Relaxed structures: P21/c BaO2H2(001) on F-43m AlP(111)A

2 cells of BaO2H2(001) on 8 of AlP(111)A, with [010] along [10-1]; the film is strained by −0.1% and −0.8% in the plane and +0.7% along its normal. The learned potential PET-MAD placed the film on the substrate, for up to three pairs of terminations. DFT then relaxed up to 6 Å on each side of the interface, with the rest of the substrate held and the rest of the film rigid, and the same atoms of each slab alone.

The interface (56 Al, 32 Ba, 64 H, 64 O and 56 P atoms), relaxed in r2SCAN+rVV10:
272
Lattice="7.7267 0 0 0 13.383 0 0 0 53.76" pbc="T T F"
Al 1.931 1.122 7.218
Al 5.794 7.813 7.218
P 1.929 5.578 7.947
P 5.793 12.269 7.947
P 0.09 2.179 8.113
P 3.769 2.178 8.117
P 5.795 5.691 8.114
P 3.953 8.87 8.113
P 7.633 8.87 8.117
P 1.931 12.383 8.114
Al 5.792 3.353 8.636
Al 1.929 10.045 8.636
Al 1.93 3.514 8.992
Al 0.144 6.611 8.993
Al 3.718 6.611 8.991
Al 5.793 10.206 8.992
Al 4.007 13.302 8.993
Al 7.582 13.302 8.991
P 5.795 3.346 11.105
P 1.932 10.038 11.105
P 1.932 3.352 11.331
P 0.006 6.688 11.332
P 3.858 6.688 11.331
P 5.796 10.043 11.331
P 3.869 13.38 11.332
P 7.722 13.38 11.331
Al 1.932 1.115 12.055
Al 5.795 1.115 12.055
Al 0 4.461 12.055
Al 3.863 4.461 12.055
Al 1.932 7.807 12.055
Al 5.795 7.807 12.055
Al 0 11.152 12.055
Al 3.863 11.152 12.055
P 1.932 1.115 14.421
P 5.795 1.115 14.421
P 0 4.461 14.421
P 3.863 4.461 14.421
P 1.932 7.807 14.421
P 5.795 7.807 14.421
P 0 11.152 14.421
P 3.863 11.152 14.421
Al 0 2.231 15.209
Al 3.863 2.231 15.209
Al 1.932 5.576 15.209
Al 5.795 5.576 15.209
Al 0 8.922 15.209
Al 3.863 8.922 15.209
Al 1.932 12.268 15.209
Al 5.795 12.268 15.209
P 0 2.231 17.575
P 3.863 2.231 17.575
P 1.932 5.576 17.575
P 5.795 5.576 17.575
P 0 8.922 17.575
P 3.863 8.922 17.575
P 1.932 12.268 17.575
P 5.795 12.268 17.575
Al 0 0 18.364
Al 3.863 0 18.364
Al 1.932 3.346 18.364
Al 5.795 3.346 18.364
Al 0 6.691 18.364
Al 3.863 6.691 18.364
Al 1.932 10.037 18.364
Al 5.795 10.037 18.364
P 0 0 20.73
P 3.863 0 20.73
P 1.932 3.346 20.73
P 5.795 3.346 20.73
P 0 6.691 20.73
P 3.863 6.691 20.73
P 1.932 10.037 20.73
P 5.795 10.037 20.73
Al 1.932 1.115 21.518
Al 5.795 1.115 21.518
Al 0 4.461 21.518
Al 3.863 4.461 21.518
Al 1.932 7.807 21.518
Al 5.795 7.807 21.518
Al 0 11.152 21.518
Al 3.863 11.152 21.518
P 1.963 1.132 23.852
P 5.789 1.104 23.88
P 0.007 4.495 23.888
P 3.83 4.51 23.866
P 1.962 7.829 23.89
P 5.743 7.818 23.894
P 0.033 11.175 23.903
P 3.927 11.152 23.922
Al 0.01 2.231 24.59
Al 3.877 2.29 24.611
Al 7.715 8.904 24.573
Al 5.771 5.579 24.675
Al 1.995 12.296 24.662
Al 1.924 5.63 24.751
Al 3.848 8.945 24.824
Al 5.851 12.282 24.798
P 0.025 1.974 26.888
P 7.694 8.79 26.927
P 3.885 2.382 26.994
P 5.544 5.594 27.003
P 1.963 12.431 27.001
P 1.968 5.688 27.14
P 6.017 12.34 27.205
P 3.781 8.912 27.257
Al 4.004 0.104 27.515
Al 1.72 3.405 27.453
Al 6.061 3.386 27.471
Al 1.787 10.185 27.471
Al 7.55 6.45 27.647
Al 5.834 10.044 27.605
H 4.679 7.491 29.086
H 0.354 10.162 29.283
O 3.854 0.334 29.396
O 1.525 3.319 29.374
O 6.217 3.373 29.368
H 0.56 3.465 29.355
O 1.322 10.274 29.361
Ba 1.153 0.594 29.514
O 7.397 6.47 29.515
O 6.112 9.946 29.483
H 6.365 12.879 29.453
Ba 3.899 4.678 29.581
H 4.766 0.427 29.736
H 6.194 2.45 29.655
H 6.441 6.664 29.662
H 5.941 9.022 29.737
Ba 3.769 11.168 29.827
Ba 2.005 7.725 29.911
O 4.722 7.228 30.032
O 6.404 13.157 30.398
H 7.263 7.864 30.966
H 7.074 1.206 31.192
H 2.525 2.636 31.642
O 7.425 1.861 31.822
Ba 7.518 4.447 31.791
O 7.471 8.308 31.801
O 2.086 5.922 31.923
Ba 7.317 11.007 31.881
O 1.832 12.481 31.87
H 4.427 3.869 32.138
O 4.799 4.772 32.148
H 2.911 5.446 32.112
H 2.3 9.836 32.134
O 3.012 9.186 32.201
H 4.297 10.511 32.242
H 2.728 12.259 32.159
O 4.665 11.415 32.3
O 3.12 2.487 32.388
Ba 5.034 0.705 32.667
Ba 5.008 7.386 32.653
Ba 1.131 1.02 33.883
Ba 1.137 7.666 33.934
O 6.927 5.97 34.163
O 6.922 12.656 34.157
H 6.743 2.796 34.457
O 0.832 3.628 34.492
H 0.399 4.506 34.495
H 6.743 9.487 34.457
O 0.832 10.32 34.492
H 0.399 11.197 34.495
O 5.837 2.484 34.604
Ba 3.495 4.072 34.606
O 5.837 9.176 34.604
Ba 3.495 10.764 34.606
O 3.556 0.07 34.833
H 6.465 5.393 34.803
O 3.556 6.761 34.833
H 6.465 12.084 34.803
H 3.443 0.865 35.41
H 3.443 7.557 35.41
H 5.771 3.78 35.794
H 5.771 10.472 35.794
O 5.664 4.578 36.368
H 2.751 5.95 36.402
O 5.664 11.269 36.368
H 2.751 12.641 36.402
Ba 5.721 0.576 36.599
O 3.377 2.156 36.599
Ba 5.721 7.267 36.599
O 3.377 8.847 36.599
H 1.081 0.142 36.707
O 0.658 1.024 36.711
H 2.47 1.847 36.744
H 1.081 6.834 36.707
O 0.658 7.715 36.711
H 2.47 8.539 36.744
O 2.336 5.404 37.093
O 2.336 12.095 37.093
Ba 0.361 3.659 37.289
Ba 0.361 10.35 37.289
Ba 4.229 3.976 38.558
Ba 4.229 10.668 38.558
O 6.186 2.251 38.793
O 6.186 8.943 38.793
H 6.381 5.84 39.135
O 4.59 6.54 39.149
H 6.381 12.532 39.135
O 4.59 13.232 39.149
H 4.832 0.785 39.181
H 4.832 7.477 39.181
Ba 1.873 0.357 39.278
O 7.253 5.414 39.259
Ba 1.873 7.048 39.278
O 7.253 12.106 39.259
H 6.631 1.618 39.386
H 6.631 8.309 39.386
O 1.835 3.026 39.461
O 1.835 9.718 39.461
H 1.873 3.828 40.033
H 1.873 10.52 40.033
H 7.345 0.014 40.471
H 7.345 6.706 40.471
O 7.382 0.815 41.045
O 7.382 7.507 41.045
H 2.583 2.226 41.12
H 2.583 8.917 41.12
Ba 7.344 3.482 41.231
O 1.97 5.122 41.25
Ba 7.344 10.174 41.231
O 1.97 11.813 41.25
H 4.381 3.058 41.326
H 4.381 9.749 41.326
O 4.632 3.992 41.36
H 2.84 4.69 41.373
O 4.632 10.683 41.36
H 2.84 11.381 41.373
O 3.011 1.606 41.735
O 3.011 8.297 41.735
Ba 4.984 6.577 41.883
Ba 4.984 13.268 41.883
Ba 1.092 0.219 43.261
Ba 1.092 6.91 43.261
O 6.79 5.176 43.543
O 6.79 11.867 43.543
O 5.839 1.636 43.738
O 5.839 8.328 43.738
O 0.842 2.832 43.787
H 0.7 3.793 43.774
O 0.842 9.524 43.787
H 0.7 10.484 43.774
H 6.641 2.166 43.877
H 6.641 8.857 43.877
Ba 3.666 3.289 43.966
Ba 3.666 9.981 43.966
H 6.536 4.404 44.072
O 3.591 6.054 44.052
H 6.536 11.095 44.072
O 3.591 12.745 44.052
H 3.45 0.181 44.586
H 3.45 6.873 44.586
H 2.662 5.361 45.426
H 2.662 12.053 45.426
O 3.392 1.434 45.839
Ba 5.646 6.514 45.766
O 3.392 8.125 45.839
Ba 5.646 13.205 45.766
O 2.074 4.79 45.955
O 2.074 11.481 45.955
O 0.418 0.439 46.154
O 5.8 3.892 46.191
H 0.959 6.315 46.245
O 0.418 7.13 46.154
O 5.8 10.583 46.191
H 0.959 13.006 46.245
H 2.708 0.95 46.322
H 2.708 7.642 46.322
Ba 0.569 2.968 46.417
Ba 0.569 9.66 46.417
H 5.103 3.291 46.502
H 5.103 9.983 46.502

The strained slab of P21/c BaO2H2(001) alone (32 Ba, 64 H and 64 O atoms), relaxed in r2SCAN+rVV10:
160
Lattice="7.7267 0 0 0 13.383 0 0 0 30.72" pbc="T T F"
H 0.66 10.385 6.559
H 6.823 12.823 6.763
H 6.733 2.318 6.982
H 1.413 4.059 6.968
Ba 4.804 4.687 7.033
O 6.974 3.25 7.066
H 6.432 9.349 7.125
H 4.67 8.115 7.239
O 1.341 10.088 7.171
H 5.065 0.523 7.301
O 5.712 9.955 7.323
O 2.259 4.013 7.439
O 4.294 7.226 7.373
O 4.114 0.49 7.482
H 6.231 6.876 7.526
Ba 3.643 11.268 7.491
O 7.153 13.235 7.568
Ba 1.707 1.337 7.803
Ba 1.716 7.548 7.831
O 6.977 6.351 7.859
H 7.069 1.181 8.789
H 7.187 7.759 8.952
H 2.731 3.239 9.433
Ba 7.352 11.101 9.364
O 7.354 1.651 9.593
Ba 7.605 4.337 9.555
O 4.837 4.67 9.62
H 2.774 5.409 9.576
O 7.454 8.446 9.593
O 1.936 12.614 9.574
H 4.473 3.784 9.763
H 2.262 9.801 9.818
O 2.075 5.972 9.941
O 2.993 9.174 9.867
H 4.423 10.567 9.882
O 4.643 11.515 9.915
H 2.795 12.285 9.876
O 2.888 2.497 10.038
Ba 4.956 0.736 10.338
Ba 4.949 7.362 10.306
Ba 1.063 1.012 11.66
Ba 1.076 7.711 11.701
O 6.84 5.999 11.84
O 6.851 12.709 11.865
H 6.691 2.831 12.159
O 0.779 3.663 12.194
H 0.346 4.541 12.196
H 6.691 9.523 12.159
O 0.779 10.355 12.194
H 0.346 11.232 12.196
O 5.785 2.52 12.305
Ba 3.442 4.107 12.308
O 5.785 9.211 12.305
Ba 3.442 10.799 12.308
O 3.503 0.105 12.534
H 6.413 5.428 12.504
O 3.503 6.797 12.534
H 6.413 12.119 12.504
H 3.391 0.9 13.111
H 3.391 7.592 13.111
H 5.718 3.815 13.496
H 5.718 10.507 13.496
O 5.611 4.613 14.07
H 2.698 5.985 14.104
O 5.611 11.305 14.07
H 2.698 12.676 14.104
Ba 5.668 0.611 14.3
O 3.324 2.191 14.3
Ba 5.668 7.302 14.3
O 3.324 8.882 14.3
H 1.028 0.177 14.409
O 0.605 1.059 14.412
H 2.417 1.882 14.446
H 1.028 6.869 14.409
O 0.605 7.75 14.412
H 2.417 8.574 14.446
O 2.284 5.439 14.795
O 2.284 12.131 14.795
Ba 0.309 3.694 14.991
Ba 0.309 10.385 14.991
Ba 4.176 4.011 16.26
Ba 4.176 10.703 16.26
O 6.133 2.287 16.494
O 6.133 8.978 16.494
H 6.329 5.876 16.836
H 6.329 12.567 16.836
H 4.779 0.821 16.883
O 4.537 6.576 16.851
H 4.779 7.512 16.883
O 4.537 13.267 16.851
Ba 1.82 0.392 16.98
O 7.2 5.45 16.96
Ba 1.82 7.083 16.98
O 7.2 12.141 16.96
H 6.578 1.653 17.088
H 6.578 8.344 17.088
O 1.782 3.061 17.163
O 1.782 9.753 17.163
H 1.82 3.864 17.735
H 1.82 10.555 17.735
H 7.292 0.049 18.173
H 7.292 6.741 18.173
O 7.329 0.851 18.747
O 7.329 7.542 18.747
H 2.531 2.261 18.822
H 2.531 8.953 18.822
Ba 7.291 3.517 18.932
Ba 7.291 10.209 18.932
H 4.329 3.093 19.028
O 1.918 5.157 18.951
H 4.329 9.785 19.028
O 1.918 11.848 18.951
O 4.579 4.027 19.061
H 2.787 4.725 19.075
O 4.579 10.718 19.061
H 2.787 11.417 19.075
O 2.958 1.641 19.436
O 2.958 8.333 19.436
Ba 4.931 6.612 19.584
Ba 4.931 13.304 19.584
Ba 1.039 0.254 20.963
Ba 1.039 6.946 20.963
O 6.738 5.211 21.244
O 6.738 11.902 21.244
O 5.786 1.671 21.439
O 5.786 8.363 21.439
O 0.789 2.868 21.489
H 0.647 3.828 21.475
O 0.789 9.559 21.489
H 0.647 10.52 21.475
H 6.589 2.201 21.579
H 6.589 8.892 21.579
Ba 3.613 3.325 21.668
Ba 3.613 10.016 21.668
H 6.483 4.439 21.773
O 3.538 6.089 21.753
H 6.483 11.131 21.773
O 3.538 12.781 21.753
H 3.397 0.217 22.288
H 3.397 6.908 22.288
H 2.609 5.397 23.127
H 2.609 12.088 23.127
O 3.34 1.469 23.541
Ba 5.593 6.549 23.467
O 3.34 8.161 23.541
Ba 5.593 13.241 23.467
O 2.021 4.825 23.656
O 2.021 11.517 23.656
O 0.365 0.474 23.855
O 5.748 3.927 23.892
H 0.907 6.35 23.946
O 0.365 7.165 23.855
O 5.748 10.619 23.892
H 0.907 13.042 23.946
H 2.655 0.986 24.024
H 2.655 7.677 24.024
Ba 0.516 3.004 24.119
Ba 0.516 9.695 24.119
H 5.05 3.327 24.203
H 5.05 10.018 24.203

The interface (56 Al, 32 Ba, 64 H, 64 O and 56 P atoms), relaxed in r2SCAN+rVV10:
272
Lattice="7.7267 0 0 0 13.383 0 0 0 56" pbc="T T F"
P 3.901 2.259 7.393
P 7.685 2.257 7.392
P 5.793 5.533 7.391
P 3.822 8.949 7.392
P 0.037 8.951 7.393
P 1.93 12.225 7.391
Al 0.399 0.234 8.385
Al 3.464 0.234 8.385
Al 1.93 2.893 8.385
Al 5.794 3.351 8.352
Al 4.262 6.926 8.385
Al 7.328 6.926 8.385
Al 5.794 9.584 8.385
Al 1.931 10.042 8.352
P 5.795 3.35 10.73
P 1.931 3.374 10.703
P 0.021 6.683 10.705
P 3.843 6.683 10.702
P 1.932 10.041 10.73
P 5.795 10.065 10.703
P 3.884 13.375 10.705
P 7.707 13.375 10.702
Al 1.932 1.119 11.498
Al 5.796 1.139 11.491
Al 3.88 4.456 11.491
Al 7.71 4.455 11.491
Al 1.932 7.83 11.491
Al 5.795 7.811 11.498
Al 0.017 11.147 11.491
Al 3.846 11.146 11.491
P 1.932 1.115 13.864
P 5.795 1.115 13.864
P 0 4.461 13.864
P 3.863 4.461 13.864
P 1.932 7.807 13.864
P 5.795 7.807 13.864
P 0 11.152 13.864
P 3.863 11.152 13.864
Al 0 2.231 14.653
Al 3.863 2.231 14.653
Al 1.932 5.576 14.653
Al 5.795 5.576 14.653
Al 0 8.922 14.653
Al 3.863 8.922 14.653
Al 1.932 12.268 14.653
Al 5.795 12.268 14.653
P 0 2.231 17.019
P 3.863 2.231 17.019
P 1.932 5.576 17.019
P 5.795 5.576 17.019
P 0 8.922 17.019
P 3.863 8.922 17.019
P 1.932 12.268 17.019
P 5.795 12.268 17.019
Al 0 0 17.807
Al 3.863 0 17.807
Al 1.932 3.346 17.807
Al 5.795 3.346 17.807
Al 0 6.691 17.807
Al 3.863 6.691 17.807
Al 1.932 10.037 17.807
Al 5.795 10.037 17.807
P 0 0 20.173
P 3.863 0 20.173
P 1.932 3.346 20.173
P 5.795 3.346 20.173
P 0 6.691 20.173
P 3.863 6.691 20.173
P 1.932 10.037 20.173
P 5.795 10.037 20.173
Al 1.932 1.115 20.962
Al 5.795 1.115 20.962
Al 0 4.461 20.962
Al 3.863 4.461 20.962
Al 1.932 7.807 20.962
Al 5.795 7.807 20.962
Al 0 11.152 20.962
Al 3.863 11.152 20.962
P 1.928 1.078 23.344
P 5.794 1.097 23.312
P 3.904 4.51 23.346
P 7.681 4.508 23.348
P 1.929 7.77 23.344
P 5.794 7.788 23.312
P 3.903 11.202 23.346
P 7.681 11.2 23.347
Al 3.87 2.255 24.013
Al 7.715 2.255 24.024
Al 3.871 8.946 24.013
Al 7.715 8.947 24.024
Al 1.928 5.507 24.178
Al 1.928 12.198 24.178
Al 5.792 5.642 24.314
Al 5.792 12.334 24.313
P 3.927 2.229 26.346
P 3.927 8.921 26.346
P 7.66 2.219 26.359
P 7.66 8.911 26.359
P 1.924 5.305 26.541
P 1.924 11.996 26.542
Al 5.796 3.466 26.811
Al 5.796 10.158 26.811
P 5.786 5.773 26.867
P 5.785 12.465 26.866
Al 1.933 2.958 27.318
Al 1.934 9.65 27.318
Al 0.319 0.122 27.42
Al 3.518 0.144 27.391
Al 0.319 6.814 27.42
Al 3.518 6.835 27.391
P 1.917 1.152 28.917
P 1.917 7.844 28.918
Ba 3.571 5.753 31.521
Ba 3.572 12.45 31.52
H 3.824 2.398 31.614
H 3.824 9.093 31.617
O 3.297 3.213 31.748
O 3.302 9.911 31.747
O 5.089 0.945 31.8
H 5.412 3.624 31.812
O 5.079 7.635 31.812
H 5.413 10.321 31.813
Ba 0.819 2.533 32.136
Ba 0.824 9.225 32.139
O 6.095 4.169 32.229
O 1.155 6.647 32.25
O 6.102 10.859 32.23
O 1.156 13.34 32.252
H 5.63 1.509 32.37
H 5.627 8.201 32.373
H 1.067 5.787 32.702
H 1.07 12.48 32.704
H 6.388 2.948 33.397
H 6.392 9.639 33.397
H 1.759 0.71 33.859
O 6.556 2.124 33.921
H 1.759 7.4 33.859
O 6.559 8.815 33.922
O 1.034 4.448 34.012
Ba 6.526 6.133 33.973
O 1.038 11.141 34.014
Ba 6.529 12.824 33.973
H 1.902 4.87 34.127
H 1.906 11.563 34.128
O 3.754 12.365 34.149
O 3.75 5.671 34.151
H 3.42 6.588 34.164
H 3.42 13.28 34.165
O 2.107 1.341 34.519
O 2.107 8.033 34.517
Ba 4.082 3.049 34.672
Ba 4.084 9.74 34.671
Ba 0.236 2.744 36.058
Ba 0.237 9.435 36.058
O 5.993 4.479 36.216
O 5.993 11.17 36.216
H 5.84 0.945 36.54
H 5.84 7.636 36.54
O 7.655 0.112 36.574
H 7.222 5.926 36.577
O 7.655 6.804 36.574
H 7.222 12.618 36.577
O 4.933 1.256 36.686
Ba 2.591 6.36 36.689
O 4.933 7.947 36.686
Ba 2.591 13.051 36.689
O 2.652 3.67 36.915
H 5.561 5.039 36.885
O 2.652 10.362 36.915
H 5.561 11.731 36.885
H 2.539 2.875 37.492
H 2.539 9.567 37.492
H 4.867 6.652 37.877
H 4.867 13.343 37.877
H 1.847 4.482 38.485
O 4.76 5.854 38.45
H 1.847 11.174 38.485
O 4.76 12.545 38.45
O 2.473 1.585 38.681
Ba 4.817 3.165 38.681
O 2.473 8.276 38.681
Ba 4.817 9.856 38.681
H 1.566 1.893 38.827
O 7.481 2.717 38.793
H 0.177 3.598 38.789
H 1.566 8.585 38.827
O 7.481 9.408 38.793
H 0.177 10.29 38.789
O 1.432 5.028 39.176
O 1.432 11.719 39.176
Ba 7.184 0.082 39.372
Ba 7.184 6.773 39.372
Ba 3.325 6.456 40.641
Ba 3.325 13.147 40.641
O 5.282 1.489 40.875
O 5.282 8.18 40.875
O 3.686 3.892 41.232
H 5.477 4.591 41.217
O 3.686 10.583 41.232
H 5.477 11.283 41.217
H 3.928 2.955 41.264
O 6.349 5.018 41.341
H 3.928 9.646 41.264
O 6.349 11.709 41.341
Ba 0.969 3.384 41.36
Ba 0.969 10.075 41.36
O 0.931 0.714 41.544
H 5.727 2.123 41.468
O 0.931 7.406 41.544
H 5.727 8.814 41.468
H 0.969 6.603 42.115
H 0.969 13.295 42.115
H 6.441 3.726 42.554
H 6.441 10.418 42.554
O 6.478 2.925 43.127
O 6.478 9.617 43.127
H 1.679 1.514 43.202
H 1.679 8.206 43.202
Ba 6.44 0.258 43.313
O 1.066 5.31 43.332
Ba 6.44 6.95 43.313
O 1.066 12.002 43.332
H 3.478 0.682 43.408
O 3.728 6.44 43.442
H 3.478 7.374 43.408
O 3.728 13.132 43.442
H 1.936 5.742 43.455
H 1.936 12.433 43.455
O 2.107 2.134 43.817
O 2.107 8.826 43.817
Ba 4.08 3.855 43.965
Ba 4.08 10.546 43.965
Ba 0.188 3.521 45.343
Ba 0.188 10.213 45.343
O 5.886 5.256 45.625
O 5.886 11.948 45.625
O 4.935 2.104 45.82
O 4.935 8.796 45.82
O 7.665 0.908 45.87
H 7.522 6.639 45.856
O 7.665 7.599 45.87
H 7.522 13.33 45.856
Ba 2.762 0.451 46.049
H 5.737 1.575 45.96
Ba 2.762 7.142 46.049
H 5.737 8.266 45.96
O 2.687 4.378 46.134
O 2.687 11.069 46.134
H 5.632 6.028 46.154
H 5.632 12.719 46.154
H 2.546 3.559 46.669
H 2.546 10.25 46.669
H 1.758 5.07 47.508
H 1.758 11.762 47.508
Ba 4.742 3.918 47.848
Ba 4.742 10.609 47.848
O 2.488 2.306 47.922
O 2.488 8.998 47.922
O 1.17 5.642 48.037
O 1.17 12.333 48.037
O 7.241 3.302 48.236
O 7.241 9.993 48.236
H 0.055 4.117 48.327
O 4.896 6.54 48.273
H 0.055 10.809 48.327
O 4.896 13.231 48.273
H 1.804 2.79 48.405
H 1.804 9.481 48.405
Ba 7.391 0.772 48.499
Ba 7.391 7.463 48.499
H 4.199 0.449 48.584
H 4.199 7.141 48.584
